Relaxed structures from a DFT study of the reaction Si-N + HBr → Si-Br + H-N of one molecule with one Si-N bond in amorphous Si2N2O

They can include metastable forms, forms that only their symmetry keeps from distorting, and reference structures, such as a clean host or a free molecule. Many lattices were held, and may come from another functional. Learned potentials proposed many of the starting structures, and made any amorphous part.

A cell of the film after the reaction (1 Br, 1 H, 44 N, 22 O and 44 Si atoms), relaxed in r2SCAN+rVV10:
112
Lattice="11.0211 -0.1372 0.0608 -0.1372 10.9211 0.0347 0.0607 0.0347 10.7902" pbc="T T T"
Br 0.831 4.884 0.173
N 10.224 7.39 0.212
Si 1.856 1.603 0.294
N 6.562 2.068 0.409
Si 2.343 8.002 0.412
Si 9.023 6.208 0.674
N 3.15 0.615 0.846
O 5.896 6.973 0.766
Si 5.642 3.513 0.867
N 9.01 4.427 0.99
N 3.193 6.587 1.034
Si 6.327 0.516 1.152
O 9.863 9.875 1.199
Si 10.648 8.475 1.443
N 1.362 8.769 1.533
O 1.734 2.485 1.656
H 8.317 4.101 1.661
O 7.633 0.044 1.993
N 4.519 2.863 2.055
Si 0.696 3.642 2.055
N 6.21 4.71 2.107
N 8.237 6.88 2.128
Si 6.569 6.428 2.151
O 5.189 0.26 2.26
Si 3.899 1.271 2.276
Si 2.678 5.885 2.58
O 0.709 0.548 2.859
O 1.537 4.713 2.907
N 10.422 2.794 3.041
N 10.559 7.895 3.021
Si 4.984 4.091 3.157
Si 1.228 8.401 3.22
O 3.947 5.281 3.355
O 5.992 7.191 3.483
Si 7.62 0.016 3.635
Si 9.265 7.013 3.618
N 2.065 7.011 3.707
Si 10.607 1.193 3.844
O 9.461 5.398 3.83
N 3.436 0.903 3.913
O 7.896 3.156 3.892
Si 9.379 3.794 3.974
Si 1.798 0.421 4.117
N 9.247 0.162 4.238
N 1.566 9.628 4.335
N 6.394 1.003 4.362
N 7.28 9.397 4.444
O 5.42 3.557 4.611
Si 5.991 8.295 4.685
Si 4.862 0.241 4.825
Si 6.718 2.605 4.872
N 4.637 9.393 4.893
N 0.742 1.416 5.111
N 9.182 7.853 5.242
Si 1.848 6.425 5.341
Si 8.758 9.573 5.285
O 9.825 3.535 5.494
O 2.621 5.057 5.753
N 0.199 6.271 5.886
Si 1.637 9.278 5.977
N 5.499 7.362 6.152
N 2.49 7.788 6.197
Si 4.117 8.348 6.197
N 4.916 0.665 6.518
N 7.003 2.704 6.549
Si 10.381 4.675 6.528
Si 10.377 7.549 6.48
O 2.357 10.604 6.566
Si 0.835 2.105 6.691
N 0.136 9.225 6.673
O 8.848 10.077 6.852
N 0.615 3.841 7.08
Si 2.314 4.104 7.062
N 2.509 2.36 7.158
N 8.809 5.087 7.249
Si 5.897 1.71 7.453
Si 3.695 10.689 7.511
Si 7.449 4.028 7.569
N 4.089 9.085 7.743
Si 10.266 10.254 7.7
N 10.827 1.05 7.794
N 6.069 5.057 7.793
Si 5.876 6.75 7.752
N 10.099 7.223 8.146
O 7.344 7.398 8.068
O 3.257 4.733 8.235
N 4.872 2.697 8.429
Si 8.634 6.446 8.352
O 6.771 0.859 8.53
Si 3.304 2.063 8.646
Si 4.804 4.361 8.737
N 3.559 0.405 8.996
Si 3.424 8.172 9.012
N 7.731 3.297 9.127
N 4.621 6.898 9.082
Si 10.442 1.783 9.344
N 10.401 9.616 9.311
O 10.212 3.366 9.436
N 1.695 7.823 9.543
Si 10.97 7.944 9.454
Si 7.508 1.712 9.705
O 2.509 2.638 9.928
N 8.537 5.804 9.889
N 9.025 0.949 10.002
Si 8.887 4.135 10.084
N 5.029 4.605 10.449
N 0.413 1.147 10.493
N 3.642 8.983 10.521
Si 3.979 10.622 10.532
Si 10.049 10.715 10.61
O 5.63 10.627 10.734
Si 4.711 6.29 10.773

A cell of the film with the gas or its products, at a minimum along the reaction's path (1 Br, 1 H, 44 N, 22 O and 44 Si atoms), relaxed in r2SCAN+rVV10:
112
Lattice="11.2643 -0.0167 0.0338 -0.0167 10.9049 0.0564 0.0338 0.0564 10.6655" pbc="T T T"
Si 6.056 7.392 0.219
N 0.899 2.741 0.28
N 2.375 8.043 0.337
Si 0.934 8.973 0.378
Si 8.786 5.886 0.477
O 1.674 5.36 0.584
Si 0.293 1.131 0.676
N 7.095 6.202 0.887
N 3.465 3.264 0.974
N 6.518 10.647 1.035
Si 4.981 9.799 1.131
N 1.209 10.536 1.126
Si 1.836 3.843 1.165
Si 6.534 4.655 1.248
Si 1.851 6.784 1.361
O 5.324 8.216 1.435
O 5.698 2.244 1.644
N 0.326 7.695 1.601
N 9.636 5.654 1.941
Si 6.717 1.026 2.102
O 10.717 1.148 2.074
O 7.683 3.9 2.054
O 8.252 1.511 2.209
O 5.128 4.811 2.165
N 3.975 10.606 2.204
Si 4.483 3.078 2.29
Si 2.296 10.423 2.519
N 2.879 6.462 2.736
O 1.409 3.97 2.763
Si 10.474 6.941 2.753
O 8.841 10.112 2.944
Si 9.458 0.718 2.958
Si 8.816 4.549 2.998
Si 4.423 5.953 3.311
O 2.153 8.993 3.345
O 9.17 7.686 3.418
O 2.386 0.663 3.607
N 6.042 0.714 3.562
N 10.074 3.626 3.575
Si 4.166 0.672 3.68
N 4.133 2.505 3.798
Si 0.319 4.425 3.914
Si 2.986 7.747 3.937
N 4.721 7.482 4.02
N 0.086 6.206 4.112
Si 8.464 8.987 4.062
O 7.857 5.087 4.202
N 9.889 1.016 4.597
N 4.924 4.971 4.585
N 6.825 9.126 4.666
Si 10.177 2.652 4.978
Si 6.274 10.764 5.011
Si 4.656 3.385 5.153
Si 6.558 5.029 5.177
N 4.516 10.789 5.239
Si 5.795 7.916 5.315
N 0.386 3.503 5.429
N 9.284 9.425 5.435
N 2.372 7.262 5.471
Si 0.703 6.894 5.661
N 6.285 3.384 5.797
Si 9.144 0.146 5.937
N 6.759 6.587 5.952
N 7.422 0.652 6.08
N 9.011 2.828 6.161
O 3.57 3.25 6.34
N 4.665 8.444 6.546
Si 7.409 2.339 6.558
Si 3.877 10.011 6.574
N 0.135 8.197 6.704
O 0.631 5.72 6.755
O 2.239 9.878 6.767
Si 3.419 7.285 6.873
Si 9.838 8.855 6.894
Si 0.58 4.142 7.036
O 8.921 5.308 7.157
N 3.978 5.778 7.328
Si 7.766 6.461 7.358
N 9.985 10.558 7.461
Si 9.156 3.73 7.582
O 4.465 0.038 7.704
Si 3.308 4.188 7.662
N 8.666 7.914 7.803
Si 1.324 8.882 7.789
Br 2.005 1.236 8.202
N 7.713 3.008 8.213
N 10.675 3.514 8.21
N 1.764 3.827 8.193
N 2.653 7.934 8.309
N 6.737 5.683 8.531
Si 5.01 5.689 8.721
N 4.375 4.078 8.947
H 1.592 10.869 8.935
O 6.669 0.129 9.047
Si 10.366 10.65 9.13
Si 5.034 0.138 9.181
Si 0.515 2.724 9.239
Si 7.279 4.214 9.321
N 0.489 9.468 9.291
Si 8.653 8.283 9.488
N 10.843 1.185 9.821
Si 3.569 8.19 9.768
O 4.62 1.543 9.863
N 4.744 6.913 9.906
N 9.081 9.907 9.979
O 8.681 4.643 10.13
N 7.085 8.512 10.065
N 4.375 9.734 10.146
Si 4.628 3.097 10.273
O 9.478 7.154 10.309
Si 7.393 10.197 10.293
N 6.17 3.853 10.544

A cell of the film with the gas or its products, at a minimum along the reaction's path (1 Br, 1 H, 44 N, 22 O and 44 Si atoms), relaxed in r2SCAN+rVV10:
112
Lattice="11.2643 -0.0167 0.0338 -0.0167 10.9049 0.0564 0.0338 0.0564 10.6655" pbc="T T T"
N 0.878 2.755 0.25
Si 6.051 7.39 0.197
N 2.351 8.032 0.309
Si 0.857 8.862 0.281
H 2.152 10.716 0.31
Si 8.776 5.883 0.456
Si 0.222 1.202 0.621
O 1.653 5.366 0.582
N 7.087 6.201 0.869
N 3.458 3.268 0.951
N 1.371 10.573 0.986
N 6.531 10.651 1.027
Si 1.827 3.843 1.144
Si 5.008 9.799 1.129
Si 6.531 4.651 1.223
Si 1.848 6.782 1.357
O 5.325 8.213 1.423
O 5.708 2.245 1.633
N 0.301 7.71 1.582
N 9.629 5.648 1.92
O 7.673 3.896 2.039
O 10.783 0.93 2.07
Si 6.747 1.039 2.085
O 5.12 4.816 2.135
O 8.3 1.508 2.166
N 4.007 10.607 2.212
Si 4.487 3.085 2.262
Si 2.358 10.411 2.566
O 1.412 3.965 2.745
N 2.876 6.465 2.721
Si 10.449 6.934 2.741
O 8.801 10.103 2.946
Si 9.463 0.684 2.957
Si 8.819 4.534 2.978
Si 4.429 5.96 3.288
O 2.132 8.98 3.326
O 9.149 7.68 3.403
N 10.085 3.603 3.535
O 2.4 0.666 3.616
N 6.079 0.732 3.553
Si 4.21 0.702 3.681
N 4.142 2.517 3.775
Si 0.32 4.428 3.895
Si 2.977 7.733 3.936
N 4.712 7.489 4.004
N 0.082 6.216 4.08
Si 8.447 8.975 4.065
O 7.874 5.072 4.192
N 9.897 1.012 4.585
N 4.938 4.979 4.556
N 6.814 9.125 4.658
Si 10.184 2.654 4.963
Si 6.293 10.77 5.004
Si 4.649 3.403 5.138
Si 6.567 5.027 5.159
N 4.542 10.814 5.231
Si 5.786 7.914 5.306
N 0.383 3.523 5.411
N 9.278 9.42 5.426
N 2.36 7.248 5.459
Si 0.682 6.917 5.651
N 6.276 3.386 5.782
Si 9.149 0.143 5.931
N 6.762 6.587 5.931
N 7.43 0.652 6.073
N 9.002 2.838 6.127
O 3.542 3.293 6.301
Si 7.407 2.343 6.539
N 4.659 8.455 6.52
Si 3.875 10.027 6.548
O 0.541 5.745 6.73
N 0.143 8.235 6.682
O 2.245 9.862 6.673
Si 3.405 7.31 6.865
Si 9.837 8.857 6.889
Si 0.568 4.169 7.028
O 8.911 5.3 7.148
N 3.963 5.803 7.317
Si 7.766 6.459 7.343
N 9.969 10.553 7.455
Si 9.162 3.719 7.563
Si 3.285 4.204 7.641
N 8.665 7.909 7.79
Si 1.321 8.959 7.775
O 4.432 10.935 7.751
Br 1.881 1.134 8.161
N 7.71 3.006 8.191
N 10.677 3.488 8.177
N 1.747 3.932 8.206
N 2.649 7.99 8.292
N 6.73 5.689 8.515
Si 5.002 5.698 8.695
N 4.381 4.079 8.906
O 6.634 0.139 9.042
Si 0.584 2.691 9.146
Si 10.368 10.643 9.121
Si 4.998 0.149 9.171
Si 7.271 4.213 9.294
N 0.396 9.383 9.293
Si 8.643 8.29 9.472
N 10.765 1.195 9.819
Si 3.56 8.198 9.75
O 4.583 1.545 9.866
N 4.731 6.919 9.89
N 7.067 8.517 10.04
N 9.06 9.911 9.963
O 8.669 4.642 10.112
Si 4.612 3.107 10.237
N 4.344 9.752 10.164
O 9.463 7.162 10.304
Si 7.382 10.205 10.268
N 6.161 3.849 10.52

A cell of the film after the reaction (1 Br, 1 H, 44 N, 22 O and 44 Si atoms), relaxed in r2SCAN+rVV10:
112
Lattice="11.2643 -0.0167 0.0338 -0.0167 10.9049 0.0564 0.0338 0.0564 10.6655" pbc="T T T"
N 0.683 2.994 0.211
Si 6.086 7.405 0.171
N 2.412 8.117 0.317
Si 0.864 8.85 0.287
Si 8.801 5.899 0.438
Si 0.351 1.256 0.491
O 1.834 5.427 0.479
N 3.428 3.231 0.908
N 7.116 6.222 0.863
N 6.54 10.681 0.956
Si 1.817 3.906 1.063
Si 5.023 9.797 1.064
Si 6.524 4.689 1.216
Si 1.928 6.809 1.327
O 5.363 8.222 1.404
N 0.878 10.304 1.381
N 0.351 7.605 1.544
O 5.666 2.268 1.584
O 10.669 1.225 1.863
N 9.634 5.643 1.907
Si 6.697 1.054 2.032
H 0.116 10.094 2.043
O 7.63 3.92 2.065
O 5.09 4.835 2.098
N 3.959 10.56 2.137
O 8.222 1.551 2.169
Si 4.441 3.094 2.232
Si 2.312 10.346 2.531
O 1.404 4.036 2.671
N 2.897 6.477 2.724
Si 10.492 6.906 2.722
Si 9.47 0.773 2.845
O 8.897 10.138 2.861
Si 8.8 4.561 2.968
Si 4.449 5.975 3.272
O 9.2 7.714 3.329
O 2.133 8.967 3.388
O 2.38 0.651 3.543
N 6.012 0.706 3.483
N 10.065 3.627 3.512
Si 4.16 0.68 3.627
N 4.123 2.516 3.745
Si 0.318 4.424 3.842
Si 3.005 7.736 3.945
N 4.733 7.505 3.993
Si 8.488 9.009 3.984
N 0.09 6.195 4.106
O 7.889 5.141 4.189
N 9.915 1.018 4.496
N 4.95 4.985 4.534
N 6.842 9.151 4.604
Si 10.18 2.647 4.902
Si 6.272 10.781 4.949
Si 4.686 3.393 5.092
Si 6.575 5.063 5.145
N 4.507 10.806 5.198
N 0.402 3.467 5.327
Si 5.787 7.965 5.287
N 9.316 9.411 5.365
N 2.393 7.285 5.466
N 6.316 3.396 5.73
Si 0.744 6.863 5.664
Si 9.176 0.137 5.854
N 6.729 6.631 5.921
N 7.449 0.667 5.991
N 9.04 2.829 6.107
O 3.611 3.234 6.279
Si 7.432 2.348 6.5
N 4.643 8.496 6.525
Si 3.832 10.092 6.572
O 0.84 5.628 6.709
N 0.161 8.157 6.702
Si 9.863 8.841 6.837
O 2.193 10.028 6.834
Si 0.616 4.049 6.931
Si 3.422 7.293 6.871
O 8.873 5.357 7.034
N 3.897 5.748 7.336
Si 7.735 6.506 7.323
N 10.017 10.547 7.38
Si 9.143 3.801 7.49
Si 3.289 4.077 7.637
O 4.427 0.157 7.67
N 8.681 7.932 7.771
Si 1.327 8.951 7.796
N 7.726 3.048 8.148
N 1.759 3.442 8.056
N 10.657 3.684 8.136
N 2.665 7.99 8.287
N 6.709 5.691 8.479
Si 4.971 5.672 8.703
N 4.32 4.066 8.947
O 6.75 10.927 8.948
Si 10.41 10.671 9.045
Si 5.145 0.138 9.084
Si 0.443 2.858 9.165
Si 7.282 4.239 9.274
N 0.409 9.397 9.279
Si 8.726 8.304 9.461
N 10.874 1.279 9.606
Si 3.607 8.23 9.725
O 5.009 1.589 9.772
N 4.755 6.924 9.875
N 9.134 9.949 9.949
Br 2.397 0.8 10.027
O 8.683 4.67 10.08
N 7.165 8.504 10.06
N 4.528 9.706 10.06
Si 4.671 3.076 10.246
Si 7.439 10.198 10.232
O 9.531 7.156 10.281
N 6.17 3.914 10.502

A cell of the film after the reaction (1 Br, 1 H, 44 N, 22 O and 44 Si atoms), relaxed in r2SCAN+rVV10:
112
Lattice="11.0211 -0.1372 0.0608 -0.1372 10.9211 0.0347 0.0607 0.0347 10.7902" pbc="T T T"
N 10.325 7.361 0.237
Si 1.756 1.843 0.261
Si 2.361 8.037 0.417
N 6.646 1.997 0.498
Si 9.17 6.207 0.741
O 5.99 6.945 0.741
N 3.046 0.819 0.845
Si 5.667 3.455 0.893
N 9.749 4.537 0.923
N 3.306 6.671 0.974
Si 6.264 0.401 1.176
O 1.171 3.041 1.204
O 9.937 9.831 1.195
Si 10.678 8.432 1.487
N 1.38 8.734 1.589
Si 0.173 4.227 1.683
O 1.139 5.507 1.744
N 4.535 2.771 2.047
N 6.113 4.693 2.135
Si 6.583 6.368 2.148
O 7.294 10.576 2.081
O 5.077 0.135 2.241
Br 9.467 1.515 2.159
N 8.263 6.808 2.155
Si 3.879 1.228 2.314
Si 2.571 5.965 2.372
O 1.244 1.058 2.753
Si 4.864 4.035 3.14
N 10.53 7.86 3.077
O 3.515 4.924 3.165
Si 1.207 8.378 3.261
N 10.865 3.633 3.39
Si 0.176 2.094 3.459
O 5.873 7.06 3.47
N 2.062 6.959 3.704
Si 9.188 7.066 3.724
Si 7.423 10.727 3.733
N 3.518 0.9 4.003
O 7.931 3.191 3.979
Si 1.88 0.478 4.183
Si 9.355 3.943 4.177
O 9.128 5.514 4.156
N 1.449 9.701 4.303
N 6.416 0.951 4.363
N 7.142 9.2 4.538
N 8.964 10.703 4.504
O 5.383 3.526 4.589
Si 5.844 8.153 4.69
H 9.648 0.559 4.81
Si 4.898 0.19 4.868
Si 6.716 2.592 4.88
N 4.554 9.337 4.912
N 0.75 1.571 5.024
Si 1.824 6.419 5.339
N 9.111 7.781 5.381
Si 8.539 9.393 5.521
O 9.731 3.501 5.678
O 2.628 5.067 5.735
N 0.187 6.254 5.924
Si 1.56 9.3 5.954
N 5.393 7.295 6.201
N 2.411 7.816 6.17
Si 4.043 8.336 6.239
O 2.314 10.644 6.493
N 4.94 0.621 6.561
N 6.988 2.698 6.583
Si 10.377 4.679 6.625
Si 10.35 7.508 6.556
Si 0.825 2.146 6.67
N 0.087 9.208 6.694
Si 2.345 4.12 7.048
N 2.524 2.373 7.101
N 0.646 3.859 7.104
O 8.728 9.932 7.072
N 8.838 5.073 7.393
Si 5.915 1.68 7.495
Si 3.624 10.714 7.507
N 10.81 1.025 7.72
Si 7.497 3.987 7.655
Si 10.22 10.209 7.738
Si 5.868 6.715 7.789
N 4.003 9.108 7.752
N 6.112 5.024 7.865
O 7.337 7.364 8.12
O 3.319 4.746 8.193
N 10.096 7.175 8.232
N 4.875 2.661 8.461
Si 8.614 6.418 8.494
O 6.824 0.889 8.58
Si 3.272 2.101 8.619
Si 4.828 4.321 8.764
N 3.433 0.447 8.972
N 4.647 6.94 9.112
Si 3.437 8.207 9.058
N 7.923 3.27 9.214
Si 10.501 1.732 9.303
N 10.447 9.578 9.328
Si 0.002 8.06 9.418
O 10.468 3.34 9.507
N 1.728 7.79 9.56
Si 7.589 1.694 9.774
O 2.476 2.78 9.848
N 9.1 0.9 9.98
N 8.497 5.749 10.046
Si 9.158 4.144 10.124
N 0.511 1.07 10.377
N 5.052 4.577 10.469
N 3.575 9.098 10.53
Si 3.842 10.749 10.535
Si 10.14 10.682 10.611
O 5.5 10.719 10.679
Si 4.781 6.29 10.767
